Relaxed structures from a DFT study of P on As's site at the extrinsic stacking fault on (111) in GaAs (F-43m)

They can include metastable forms, forms that only their symmetry keeps from distorting, and reference structures, such as a clean host or a free molecule. Many lattices were held, and may come from another functional. Learned potentials proposed many of the starting structures, and made any amorphous part.

A periodic cell with the fault and a point defect at one site (83 As, 84 Ga and 1 P atoms), relaxed in r2SCAN:
168
Lattice="12.0318 -6.9465 0 0 13.8931 0 0 0 22.9622" pbc="T T T"
As 10.027 -3.474 2.433
As 0.009 0.004 2.42
As 4.002 0.004 2.418
As 8.019 0.001 2.433
As 2.005 3.462 2.42
As 6.015 3.472 2.434
As 10.027 3.474 2.434
As -0.001 6.945 2.433
As 4.01 6.944 2.434
As 8.022 6.946 2.434
As 2.005 10.42 2.434
As 6.013 10.418 2.433
Ga 6.01 -1.156 3.242
Ga 2.004 5.781 3.242
Ga 10.033 5.792 3.242
Ga 8.022 -4.63 3.251
Ga 2.006 -1.156 3.252
Ga 10.025 -1.159 3.251
Ga 0.002 2.314 3.252
Ga 4.009 2.313 3.252
Ga 8.021 2.316 3.253
Ga 6.017 5.787 3.253
Ga 0.001 9.262 3.252
Ga 4.009 9.26 3.252
As 8.021 -4.632 5.707
As 2.006 -1.159 5.708
As 6.013 -1.157 5.701
As 10.026 -1.158 5.707
As 0.001 2.315 5.707
As 4.011 2.314 5.707
As 8.021 2.315 5.709
As 2.005 5.784 5.701
As 6.016 5.787 5.709
As 10.03 5.79 5.701
As 0 9.261 5.708
As 4.011 9.26 5.708
Ga 10.027 -5.789 6.531
Ga 4.011 -2.316 6.532
Ga 8.02 -2.315 6.529
Ga 2.006 1.157 6.533
Ga 6.016 1.156 6.532
Ga 10.027 1.157 6.534
Ga 0 4.63 6.531
Ga 4.01 4.63 6.532
Ga 8.025 4.632 6.53
Ga 2.006 8.101 6.53
Ga 6.016 8.103 6.534
Ga 0.001 11.577 6.532
As 10.027 -5.79 9.002
As 4.012 -2.317 9.002
As 8.021 -2.316 9.001
As 2.006 1.157 9.003
As 6.017 1.157 9.002
As 10.027 1.157 9.005
As 0.001 4.631 9.002
As 4.011 4.63 9.003
As 8.023 4.631 9.001
As 2.006 8.102 9.001
As 6.017 8.103 9.004
As 0.001 11.577 9.002
Ga 8.022 -4.632 9.824
Ga 2.006 -1.159 9.824
Ga 6.016 -1.159 9.824
Ga 10.026 -1.16 9.824
Ga 0 2.315 9.823
Ga 4.011 2.314 9.824
Ga 8.021 2.315 9.824
Ga 2.006 5.787 9.824
Ga 6.017 5.787 9.824
Ga 10.027 5.788 9.824
Ga 0.001 9.261 9.824
Ga 4.01 9.261 9.824
As 8.024 -4.631 12.278
As 2.007 -1.158 12.278
As 6.017 -1.158 12.278
As 10.028 -1.16 12.278
As 0.002 2.315 12.277
As 4.012 2.315 12.278
As 8.022 2.316 12.279
As 2.007 5.788 12.278
As 6.018 5.787 12.279
As 10.029 5.789 12.278
As 0.003 9.262 12.279
As 4.011 9.262 12.278
Ga 6.018 -3.474 13.101
Ga 10.03 -3.475 13.106
Ga 0.002 0 13.103
Ga 4.012 0 13.103
Ga 8.023 -0.001 13.102
Ga 2.007 3.472 13.103
Ga 6.016 3.472 13.107
Ga 10.028 3.473 13.102
Ga 0.001 6.946 13.101
Ga 4.012 6.946 13.102
Ga 8.023 6.946 13.102
Ga 2.007 10.422 13.106
As 6.019 -3.474 15.571
As 10.034 -3.477 15.578
As 0.003 0 15.574
As 4.013 -0.001 15.575
As 8.024 -0.001 15.572
As 2.008 3.472 15.574
As 6.013 3.47 15.579
As 10.028 3.473 15.572
As 0.002 6.947 15.571
As 4.012 6.947 15.572
As 8.023 6.945 15.572
As 2.007 10.425 15.579
Ga 8.024 -4.632 16.393
Ga 2.008 -1.151 16.403
Ga 6.02 -1.159 16.394
Ga 10.03 -1.159 16.393
Ga 0.009 2.311 16.403
Ga 4.007 2.311 16.404
Ga 8.023 2.315 16.394
Ga 2.007 5.789 16.394
Ga 6.017 5.788 16.394
Ga 10.029 5.789 16.394
Ga 0.002 9.262 16.394
Ga 4.013 9.263 16.393
As 8.022 -4.632 18.849
As 6.017 -1.158 18.849
As 10.028 -1.158 18.849
As 8.022 2.314 18.85
As 2.006 5.787 18.849
As 6.016 5.788 18.849
As 10.029 5.789 18.849
As 0.001 9.262 18.849
As 4.012 9.262 18.849
As 2.007 -1.147 18.863
As 0.011 2.309 18.863
As 4.002 2.308 18.863
Ga 10.028 -5.787 19.667
Ga 4.01 -2.316 19.668
Ga 8.023 -2.315 19.665
Ga 2.007 1.156 19.731
Ga 6.016 1.158 19.668
Ga 10.028 1.157 19.668
Ga 0 4.628 19.667
Ga 4.012 4.628 19.667
Ga 8.024 4.631 19.665
Ga 2.007 8.103 19.665
Ga 6.017 8.103 19.668
Ga 0.003 11.577 19.667
As 10.043 -5.789 22.122
As 4.003 -2.302 22.123
As 8.019 -2.315 22.122
P 2.004 1.157 22.125
As 5.999 1.157 22.123
As 10.027 1.157 22.124
As 0.008 4.616 22.122
As 4.003 4.616 22.122
As 8.022 4.631 22.122
As 2.006 8.102 22.122
As 6.016 8.102 22.124
As 0.008 11.59 22.122
Ga 6.01 -3.468 22.939
Ga 10.026 -3.474 22.938
Ga 0.049 0.027 22.92
Ga 3.96 0.028 22.919
Ga 8.013 0.001 22.94
Ga 2.006 3.416 22.92
Ga 6.016 3.473 22.938
Ga 10.033 3.479 22.94
Ga 0.003 6.937 22.939
Ga 4.008 6.937 22.941
Ga 8.031 6.948 22.94
Ga 2.006 10.419 22.939
